Relaxed structures: Fm-3m Rh(100) on 4H SiC(10-10)

13 cells of Rh(100) on 3 of SiC(10-10), with [05-1] along [1-210]; the film is strained by +4.0% and −4.7% in the plane and +0.9% along its normal. The learned potential PET-MAD placed the film on the substrate, for up to three pairs of terminations. DFT then relaxed up to 6 Å on each side of the interface, with the rest of the substrate held and the rest of the film rigid, and the same atoms of each slab alone.

The strained slab of Fm-3m Rh(100) alone (Rh91), relaxed in r2SCAN+rVV10:
91
Lattice="9.2219 0 0 0 10.0628 0 0 0 25.6" pbc="T T F"
Rh 1.571 0.308 7.147
Rh 5.116 1.081 7.147
Rh 8.664 1.856 7.147
Rh 2.989 2.629 7.147
Rh 6.536 3.404 7.147
Rh 0.86 4.177 7.147
Rh 4.408 4.952 7.147
Rh 7.955 5.726 7.147
Rh 2.279 6.5 7.147
Rh 5.826 7.274 7.147
Rh 0.151 8.048 7.147
Rh 3.698 8.822 7.147
Rh 7.245 9.596 7.147
Rh 3.344 0.694 8.986
Rh 6.891 1.468 8.984
Rh 1.216 2.242 8.985
Rh 4.762 3.017 8.985
Rh 8.309 3.79 8.986
Rh 2.634 4.565 8.984
Rh 6.181 5.339 8.985
Rh 0.506 6.112 8.985
Rh 4.053 6.886 8.985
Rh 7.6 7.661 8.985
Rh 1.925 8.435 8.985
Rh 5.472 9.209 8.985
Rh 9.019 9.983 8.985
Rh 1.57 0.307 10.892
Rh 5.117 1.082 10.892
Rh 8.664 1.856 10.892
Rh 2.989 2.63 10.892
Rh 6.536 3.404 10.893
Rh 0.861 4.178 10.892
Rh 4.408 4.952 10.892
Rh 7.955 5.726 10.892
Rh 2.28 6.5 10.893
Rh 5.826 7.274 10.892
Rh 0.151 8.048 10.893
Rh 3.698 8.823 10.892
Rh 7.245 9.597 10.893
Rh 3.344 0.696 12.8
Rh 6.891 1.47 12.8
Rh 1.216 2.244 12.8
Rh 4.762 3.018 12.8
Rh 8.309 3.792 12.8
Rh 2.634 4.566 12.8
Rh 6.181 5.34 12.8
Rh 0.506 6.114 12.8
Rh 4.053 6.888 12.8
Rh 7.6 7.663 12.8
Rh 1.925 8.437 12.8
Rh 5.472 9.211 12.8
Rh 9.019 9.985 12.8
Rh 1.569 0.309 14.71
Rh 5.115 1.083 14.71
Rh 8.662 1.857 14.71
Rh 2.987 2.631 14.71
Rh 6.534 3.406 14.71
Rh 0.859 4.18 14.71
Rh 4.406 4.954 14.71
Rh 7.953 5.728 14.71
Rh 2.278 6.502 14.71
Rh 5.825 7.276 14.71
Rh 0.15 8.05 14.71
Rh 3.697 8.824 14.71
Rh 7.244 9.598 14.71
Rh 3.342 0.692 16.617
Rh 6.889 1.466 16.617
Rh 1.214 2.24 16.617
Rh 4.761 3.014 16.617
Rh 8.308 3.788 16.617
Rh 2.633 4.562 16.617
Rh 6.18 5.336 16.617
Rh 0.505 6.11 16.617
Rh 4.051 6.884 16.617
Rh 7.598 7.658 16.617
Rh 1.923 8.432 16.617
Rh 5.47 9.206 16.617
Rh 9.017 9.98 16.617
Rh 1.57 0.306 18.445
Rh 5.117 1.079 18.445
Rh 8.664 1.854 18.445
Rh 2.988 2.628 18.445
Rh 6.535 3.402 18.445
Rh 0.86 4.176 18.445
Rh 4.407 4.95 18.445
Rh 7.954 5.724 18.445
Rh 2.279 6.498 18.445
Rh 5.826 7.272 18.445
Rh 0.151 8.046 18.445
Rh 3.698 8.82 18.445
Rh 7.245 9.594 18.445
